Relaxed crystal structures

Li2AgP (F-43m), relaxed in HSE06:
{"group": "F-43m", "cell": {"a": 6.113}, "sites": [["P", "4a", 0, 0, 0], ["Li", "4b", 0.5, 0.5, 0.5], ["Ag", "4c", 0.25, 0.25, 0.25], ["Li", "4d", 0.75, 0.75, 0.75]]}

Li7Ag2As3 (I-4m2), relaxed in HSE06:
{"group": "I-4m2", "cell": {"a": 4.412, "c": 18.571}, "sites": [["Li", "2a", 0, 0, 0], ["Li", "2b", 0, 0, 0.5], ["Li", "2c", 0, 0.5, 0.25], ["As", "2d", 0, 0.5, 0.75], ["Ag", "4e", 0, 0, 0.3361], ["Li", "4e", 0, 0, 0.1645], ["As", "4f", 0, 0.5, 0.0767], ["Li", "4f", 0, 0.5, 0.9197]]}

Li2ZnGe (F-43m), relaxed in HSE06:
{"group": "F-43m", "cell": {"a": 6.119}, "sites": [["Ge", "4a", 0, 0, 0], ["Li", "4b", 0.5, 0.5, 0.5], ["Zn", "4c", 0.25, 0.25, 0.25], ["Li", "4d", 0.75, 0.75, 0.75]]}

Li7Ag2As3 (Imm2), relaxed in HSE06:
{"group": "Imm2", "cell": {"a": 4.4, "b": 13.188, "c": 6.209}, "sites": [["Li", "2a", 0, 0, 0], ["Ag", "4d", 0, 0.3365, 0.0015], ["As", "2b", 0, 0.5, 0.2725], ["As", "4d", 0, 0.1607, 0.2388], ["Li", "2a", 0, 0, 0.5052], ["Li", "4d", 0, 0.326, 0.4977], ["Li", "2b", 0, 0.5, 0.732], ["Li", "4d", 0, 0.1645, 0.7598]]}

Li2MgGe (F-43m), relaxed in HSE06:
{"group": "F-43m", "cell": {"a": 6.402}, "sites": [["Ge", "4a", 0, 0, 0], ["Li", "4b", 0.5, 0.5, 0.5], ["Mg", "4c", 0.25, 0.25, 0.25], ["Li", "4d", 0.75, 0.75, 0.75]]}
